Relaxed surfaces of HgK2CeF8 (P4/n)

Miller indices refer to the conventional cell with roughly a = 5.9 Å, c = 11.3 Å. A slab's termination, or an adsorbate's site, needn't be the most stable one. Unless it was free, the lattice is the bulk crystal's, which may come from another functional.

A (112) slab (8 Ce, 64 F, 8 Hg and 16 K atoms), relaxed in r2SCAN with the first 42 atoms held:
96
Lattice="8.2336 0 0 0 14.1027 0 0 0 27.9389" pbc="T T F"
F 8.198 12.44 11.482
F 1.843 2.441 11.589
F 6.391 2.4 11.647
F 1.857 9.065 11.581
F 0.207 5.682 11.676
K 4.117 10.333 12.237
Ce 0 3.375 12.304
Hg 2.058 6.892 12.298
Hg 6.175 6.892 12.298
Ce 0 10.41 12.292
K 2.058 13.944 12.298
K 6.175 13.944 12.298
K 4.117 3.452 12.36
F 8.026 8.102 12.921
F 1.843 11.384 12.95
F 6.376 4.719 13.015
F 6.391 11.343 13.007
F 0.035 1.345 13.114
F 4.324 7.867 13.247
F 1.857 4.477 13.352
F 4.081 1.093 13.464
F 0.035 10.288 14.475
F 2.26 6.904 14.587
F 8.026 3.514 14.691
F 4.081 10.036 14.825
F 5.96 0.038 14.932
F 5.974 6.662 14.924
F 4.324 3.279 15.018
F 2.274 14.099 14.989
Ce 4.117 0.971 15.646
Hg 2.058 4.489 15.641
Hg 6.175 4.489 15.641
K 0 7.929 15.579
Ce 4.117 8.006 15.635
K 2.058 11.54 15.641
K 6.175 11.54 15.641
K 0 1.048 15.702
F 3.909 5.699 16.263
F 2.274 8.94 16.35
F 5.96 8.981 16.292
F 2.26 2.315 16.358
F 4.152 13.044 16.457
F 4.024 13.377 7.083
F 5.764 4.933 7.866
F 2.493 4.969 7.938
F 4.471 7.686 8.043
F 0.022 1.152 8.054
F 8.033 8.318 8.242
F 2.225 11.209 8.314
F 6.009 11.417 8.281
K 0.004 5.772 8.716
K 0.003 12.89 8.71
K 2.002 2.267 8.838
K 6.273 2.298 8.796
Ce 4.136 12.5 8.938
Ce 4.165 5.764 9.003
Hg 6.225 9.199 9.003
Hg 1.911 9.216 9.066
F 5.66 13.955 9.449
F 2.503 13.84 9.473
F 2.234 7.135 9.592
F 4.211 10.054 9.578
F 4.162 3.709 9.714
F 6.053 6.623 10.009
F 0.071 10.332 10.003
F 8.203 3.586 10.113
F 4.143 12.539 11.123
F 3.859 5.903 11.309
F 6.341 9.148 11.363
F 6.009 2.233 16.576
F 0.258 5.478 16.63
F 8.208 12.945 16.816
F 4.147 7.795 17.826
F 4.046 1.048 17.936
F 6.297 4.757 17.93
F 8.189 7.671 18.225
F 1.882 4.246 18.346
F 8.14 1.327 18.361
F 6.69 11.529 18.49
F 1.614 11.643 18.466
Hg 2.205 2.165 18.873
Hg 6.125 2.181 18.936
Ce 8.185 5.617 18.936
Ce 8.215 12.984 19.001
K 2.115 9.114 19.1
K 6.077 9.083 19.143
K 4.113 5.609 19.223
K 4.114 12.594 19.229
F 1.892 0.172 19.624
F 4.318 3.063 19.697
F 6.342 14.066 19.658
F 7.88 3.695 19.895
F 4.095 10.229 19.885
F 1.624 6.412 20
F 6.586 6.448 20.073
F 0.093 12.107 20.856

A (001) slab (2 Ce, 16 F, 2 Hg and 4 K atoms), relaxed in r2SCAN with the first 8 atoms held:
24
Lattice="5.822 0 0 0 5.822 0 0 0 25.3322" pbc="T T F"
Hg 4.367 1.456 11.817
Hg 1.456 4.367 11.817
F 5.818 0.289 13.163
F 2.915 2.622 13.163
F 0.289 2.915 13.163
F 2.622 5.818 13.163
K 4.367 4.367 14.575
Ce 1.456 1.456 14.67
F 4.998 0.335 8.113
F 3.735 2.576 8.113
F 0.335 3.735 8.113
F 2.576 4.998 8.113
K 1.456 1.456 8.62
Ce 4.367 4.367 9.045
F 5.622 2.921 10.652
F 2.921 3.111 10.652
F 5.812 5.622 10.652
F 3.111 5.812 10.652
F 0.134 0.127 16.056
F 2.784 0.134 16.056
F 0.127 2.777 16.056
F 2.777 2.784 16.056
K 4.367 1.456 17.315
K 1.456 4.367 17.315

A (100) slab (4 Ce, 32 F, 4 Hg and 8 K atoms), relaxed in r2SCAN with the first 16 atoms held:
48
Lattice="5.822 0 0 0 11.4496 0 0 0 27.2153" pbc="T T F"
Hg 4.367 0 12.152
Ce 1.456 2.852 12.152
K 4.367 5.725 12.152
K 1.456 8.692 12.152
F 5.818 1.346 13.319
F 2.784 4.027 13.43
F 0.177 4.027 13.48
F 2.622 1.346 13.612
F 3.2 10.104 13.603
F 5.645 7.422 13.735
F 3.038 7.422 13.785
F 0.004 10.104 13.897
Hg 1.456 0 15.063
K 4.367 2.757 15.063
K 1.456 5.725 15.063
Ce 4.367 8.597 15.063
F 5.238 10.045 8.035
F 4.747 6.885 8.067
F 2.333 1.133 8.167
F 2.371 8.987 8.382
K 1.273 5.82 9.203
K 4.238 2.567 9.252
Ce 4.285 8.581 9.279
Hg 1.312 11.223 9.254
F 2.979 7.259 10.468
F 0.062 10.111 10.548
F 5.681 7.445 10.558
F 2.694 4.049 10.73
F 3.234 10.102 10.694
F 0.112 1.386 10.797
F 0.106 4.028 10.788
F 2.838 1.398 11.047
F 2.984 10.052 16.168
F 5.716 7.421 16.427
F 5.71 10.064 16.418
F 2.588 1.347 16.521
F 3.128 7.4 16.486
F 5.76 1.339 16.668
F 0.141 4.005 16.657
F 2.843 4.191 16.747
Ce 1.537 2.869 17.936
Hg 4.51 0.227 17.961
K 4.549 5.63 18.012
K 1.584 8.882 17.964
F 3.451 2.463 18.833
F 3.489 10.317 19.049
F 1.075 4.564 19.149
F 0.584 1.405 19.18

A (212) slab (10 Ce, 80 F, 10 Hg and 20 K atoms), relaxed in r2SCAN with the first 48 atoms held:
120
Lattice="12.8449 0 0 -2.6389 12.7482 0 0 0 28.7729" pbc="T T F"
F 9.895 0.499 12.467
F 3.727 1.037 12.53
F 4.806 10.567 12.459
K 8.046 2.33 12.565
K 10.691 5.537 12.609
Ce 0.407 8.726 12.613
Hg 2.949 11.911 12.609
F 8.438 7.029 12.695
F -1.243 10.158 12.688
F 5.997 4.028 12.811
F -0.062 3.94 12.915
F 2.278 7.247 12.881
F 4.939 7.542 13.521
F 7.279 10.848 13.487
F 1.221 10.76 13.592
F 8.46 4.63 13.715
F -1.22 7.759 13.708
Hg 4.269 2.878 13.794
Ce 6.811 6.063 13.79
K 9.372 9.252 13.794
K -0.828 12.458 13.837
F 6.13 1.003 13.873
F -0.039 1.542 13.936
F 2.411 4.221 13.943
F 4.806 5.249 14.829
F 7.256 7.929 14.837
F 1.088 8.468 14.9
K 5.407 9.761 14.935
K 10.691 0.219 14.979
Ce 0.407 3.408 14.983
Hg 2.949 6.593 14.979
F 8.438 1.711 15.065
F 11.602 4.84 15.058
F 3.358 11.459 15.181
F 2.278 1.929 15.251
F 10.144 11.371 15.285
F 4.939 2.224 15.892
F 7.279 5.53 15.857
F 1.221 5.442 15.962
F 11.625 2.442 16.078
F 5.822 12.061 16.085
Ce 6.811 0.745 16.16
K 9.372 3.934 16.164
K -0.828 7.14 16.207
F 3.491 8.433 16.243
Hg 1.63 10.308 16.164
F 10.167 8.972 16.306
F -0.228 11.652 16.313
F 10.156 5.624 7.448
F 3.765 12.287 7.868
F 8.803 2.541 8.166
Hg 6.835 1.179 8.934
F 4.515 2.28 8.989
Ce 9.532 4.384 9.037
K -0.601 6.828 9.044
F 7.522 5.311 9.106
K 2.203 10.53 9.093
F 0.01 12.388 9.069
F 11.668 4.141 9.26
F 3.571 8.459 9.6
F 1.518 2.685 9.881
F 9.993 6.268 10.13
F 8.269 12.345 10.107
F 6.99 2.893 10.184
Hg 5.505 4.473 10.25
F 3.899 5.76 10.167
K 7.864 7.741 10.19
Ce 3.081 1.321 10.341
F 6.139 9.665 10.291
K -2.081 10.994 10.253
F -0.137 9.178 10.444
F 2.317 12.701 10.556
F 5.147 12.738 10.851
F 9.728 3.524 11.032
K 11.958 1.941 11.209
F 8.629 9.987 11.318
F 1.342 0.42 11.351
F 3.715 3.24 11.441
K 1.788 4.957 11.409
Ce 6.844 11.368 11.429
F 0.014 6.819 11.536
Hg 4.263 8.043 11.471
F 6.165 6.412 11.592
F 2.224 9.683 11.633
F 2.355 12.536 17.14
F 7.204 2.651 17.237
F 1.053 3.059 17.181
Hg 2.954 1.428 17.302
F 3.503 6.231 17.332
Ce 10.58 10.851 17.344
K 5.43 4.514 17.364
F 5.876 9.051 17.422
F 8.795 12.232 17.455
K 8.104 7.53 17.563
F 10.335 5.946 17.741
F -0.568 9.481 17.922
F 2.261 9.518 18.217
F 7.354 0.293 18.329
Ce 4.137 8.15 18.432
Hg 1.713 4.998 18.523
K 6.66 11.225 18.52
F -1.561 12.554 18.482
K 12.199 1.73 18.583
F 10.07 3.203 18.643
F 3.318 3.711 18.606
F 0.228 6.578 18.589
F 9.155 9.874 18.665
F 5.7 6.786 18.892
F 3.647 1.011 19.173
F 8.395 5.329 19.513
K 7.819 2.643 19.729
F -0.304 4.159 19.666
Ce 10.53 5.087 19.735
F 4.569 9.831 19.704
K 2.376 11.689 19.68
F 2.702 7.19 19.784
Hg 0.382 8.291 19.839
F 11.26 6.93 20.607
F 0.813 9.932 20.905
F 9.907 3.846 21.325

A (101) slab (4 Ce, 32 F, 4 Hg and 8 K atoms), relaxed in r2SCAN with the first 20 atoms held:
48
Lattice="5.822 0 0 0 12.8449 0 0 0 27.1715" pbc="T T F"
F 3.088 1.396 11.647
F 5.695 1.419 11.602
F 2.622 7.445 11.605
Hg 1.456 5.588 12.288
K 4.367 12.01 12.288
F 2.907 3.86 12.718
F 0.177 9.895 12.703
F 2.784 9.918 12.658
F 5.533 3.727 12.98
K 4.367 8.046 13.538
K 1.456 1.811 13.633
F 0.289 6.13 14.192
F 2.915 5.997 14.453
F 3.038 12.783 14.513
F 5.645 12.806 14.469
Hg 4.367 4.269 14.883
K 1.456 10.691 14.883
F 2.734 8.46 15.525
F 3.2 2.411 15.567
F 0.127 8.438 15.569
F 4.877 6.069 8.094
K 1.208 4.644 8.458
F 2.4 8.539 9.241
F 2.966 2.643 9.321
F 5.636 2.687 9.29
K 1.394 0.569 9.684
Hg 4.022 6.94 9.774
F 0.045 10.942 10.159
F 2.868 4.989 10.444
F 2.667 11.255 10.37
F 5.632 5.009 10.746
Ce 4.314 3.061 10.969
F 5.761 7.856 10.991
Ce 1.465 9.567 10.969
Ce 4.357 0.289 16.202
F 0.061 2.001 16.181
Ce 1.508 6.795 16.203
F 0.19 4.848 16.426
F 2.954 4.867 16.727
F 3.155 11.446 16.802
F 5.777 11.76 17.012
Hg 1.8 2.917 17.397
K 4.428 9.288 17.487
F 3.422 1.317 17.931
F 0.186 7.169 17.882
F 2.856 7.213 17.851
K 4.614 5.212 18.713
F 0.945 3.788 19.078
